Relaxed point defects in Cu3GeSe4 (Pmn21)

Each is one defect in a periodic cell, named by the atoms that it adds and removes. Nearby atoms may have rearranged, and its site needn't be the most stable one. Unless it was free, the lattice is the bulk crystal's, which may come from another functional.

One Cu vacancy (Cu17Ge6Se24), relaxed in r2SCAN:
47
Lattice="0 6.7313 -6.4785 7.7356 0 -6.4785 0 -6.7313 -12.9571" pbc="T T T"
Se 7.732 1.082 -23.626
Ge 7.731 -1.08 -22.675
Se 3.859 -1.142 -20.277
Se 7.732 -1.165 -20.249
Ge 3.851 1.143 -19.472
Cu 5.787 -2.273 -19.427
Se 3.868 -5.574 -17.03
Se 1.929 -2.268 -17.035
Se 5.78 -2.279 -17.028
Se 3.861 1.148 -17.039
Cu 5.863 -4.549 -16.196
Cu 3.854 -1.085 -16.202
Ge 7.734 -1.135 -16.207
Cu 1.87 2.177 -16.2
Cu 5.795 2.227 -16.18
Cu 1.93 -4.502 -16.141
Se 1.908 -4.501 -13.774
Se 5.841 -4.483 -13.803
Se 3.866 -1.144 -13.812
Se 1.922 2.255 -13.803
Se 5.819 2.284 -13.791
Se 7.732 5.726 -13.781
Ge 3.875 1.118 -12.966
Cu 5.859 4.539 -12.951
Cu 1.942 -2.276 -12.948
Cu 5.804 -2.243 -12.946
Cu 0.011 1.064 -12.941
Cu 7.727 1.086 -12.938
Se 5.788 -2.263 -10.557
Se 0 1.131 -10.559
Se 1.952 4.472 -10.554
Se 1.95 -2.283 -10.549
Se 3.876 1.144 -10.544
Se 5.795 4.464 -10.55
Cu 3.864 -1.089 -9.699
Cu 1.936 2.232 -9.697
Cu 5.812 2.231 -9.655
Cu 3.877 5.657 -9.705
Se 0.003 -1.144 -7.308
Se 3.875 -1.126 -7.316
Se 5.826 2.23 -7.29
Se 1.893 2.28 -7.313
Cu 1.942 -2.236 -6.462
Ge 3.877 1.157 -6.505
Cu 1.869 4.534 -6.481
Se 0.001 1.123 -4.084
Ge 0 -1.137 -3.191
